Relaxed crystal structures

Na4CuO4 (Cmcm), relaxed in r2SCAN:
{"group": "Cmcm", "cell": {"a": 8.654, "b": 8.599, "c": 6.657}, "sites": [["Cu", "4c", 0, 0.3267, 0.25], ["O", "8f", 0, 0.2047, 0.0211], ["O", "8g", 0.1805, 0.4339, 0.25], ["Na", "8e", 0.1645, 0, 0], ["Na", "8g", 0.3439, 0.2065, 0.25]]}

Na5Cu4O9 (C2/m), relaxed in r2SCAN:
{"group": "C2/m", "cell": {"a": 6.346, "b": 2.732, "c": 24.266, "beta": 99.78}, "sites": [["O", "2a", 0, 0, 0], ["Na", "4i", 0.24, 0.5, 0.063], ["O", "4i", 0.4793, 0, 0.1226], ["Cu", "4i", 0.5548, 0.5, 0.1721], ["O", "4i", 0.6304, 0, 0.2216], ["Na", "4i", 0.8697, 0.5, 0.2814], ["O", "4i", 0.1091, 0, 0.3412], ["Cu", "4i", 0.1849, 0.5, 0.3907], ["O", "4i", 0.2607, 0, 0.4402], ["Na", "2c", 0, 0, 0.5]]}

K5Cu4O9 (Immm), relaxed in r2SCAN:
{"group": "Immm", "cell": {"a": 4.339, "b": 27.344, "c": 5.395}, "sites": [["O", "2a", 0, 0, 0], ["K", "2c", 0.5, 0.5, 0], ["K", "4h", 0, 0.4363, 0.5], ["K", "4g", 0, 0.2714, 0], ["Cu", "4g", 0, 0.1442, 0], ["Cu", "4h", 0, 0.1425, 0.5], ["O", "8l", 0, 0.0987, 0.2483], ["O", "8l", 0, 0.1879, 0.2536]]}

Cs5Cu4O9 (Immm), relaxed in r2SCAN:
{"group": "Immm", "cell": {"a": 5.389, "b": 5.417, "c": 27.996}, "sites": [["Cs", "2a", 0, 0, 0], ["Cs", "4i", 0, 0, 0.4309], ["Cs", "4j", 0.5, 0, 0.2788], ["Cu", "4i", 0, 0, 0.1413], ["Cu", "4j", 0.5, 0, 0.143], ["O", "2d", 0.5, 0, 0.5], ["O", "8m", 0.2462, 0, 0.1857], ["O", "8m", 0.2541, 0, 0.0987]]}

Fr5Cu4O9 (Immm), relaxed in r2SCAN:
{"group": "Immm", "cell": {"a": 5.398, "b": 5.577, "c": 28.387}, "sites": [["Fr", "2a", 0, 0, 0], ["Fr", "4i", 0, 0, 0.4294], ["Fr", "4j", 0.5, 0, 0.2797], ["Cu", "4i", 0, 0, 0.1419], ["Cu", "4j", 0.5, 0, 0.1435], ["O", "2d", 0.5, 0, 0.5], ["O", "8m", 0.2467, 0, 0.1856], ["O", "8m", 0.2536, 0, 0.0999]]}

Fr5Cu4O9 (P1), relaxed in r2SCAN:
{"group": "P1", "cell": {"a": 5.543, "b": 5.511, "c": 14.557, "alpha": 101.59, "beta": 96.11, "gamma": 91.94}, "sites": [["Fr", "1a", 0.835, 0, 0], ["Fr", "1a", 0.5307, 0.5548, 0.1653], ["Fr", "1a", 0.2846, 0.4626, 0.8583], ["Fr", "1a", 0.1691, 0.7397, 0.4474], ["Fr", "1a", 0.6949, 0.3008, 0.5569], ["Cu", "1a", 0.1164, 0.1423, 0.2854], ["Cu", "1a", 0.6361, 0.1403, 0.2904], ["Cu", "1a", 0.7487, 0.89, 0.7229], ["Cu", "1a", 0.2477, 0.888, 0.7193], ["O", "1a", 0.3499, 0.0469, 0.1992], ["O", "1a", 0.8463, 0.0844, 0.2001], ["O", "1a", 0.3962, 0.1979, 0.3688], ["O", "1a", 0.9093, 0.2117, 0.3775], ["O", "1a", 0.5223, 0.9373, 0.8073], ["O", "1a", 0.0254, 0.9327, 0.8072], ["O", "1a", 0.4786, 0.8419, 0.6364], ["O", "1a", -0.0327, 0.845, 0.6363], ["O", "1a", 0.335, 0.0142, 0.0977]]}

Fr5Cu4O9 (Immm), relaxed in r2SCAN:
{"group": "Immm", "cell": {"a": 5.234, "b": 5.419, "c": 30.219}, "sites": [["Fr", "2a", 0, 0, 0], ["Fr", "4i", 0, 0, 0.4289], ["Fr", "4j", 0.5, 0, 0.2237], ["Cu", "4i", 0, 0, 0.145], ["Cu", "4j", 0.5, 0, 0.3541], ["O", "2d", 0.5, 0, 0.5], ["O", "8l", 0, 0.2484, 0.1857], ["O", "8l", 0, 0.2501, 0.1052]]}
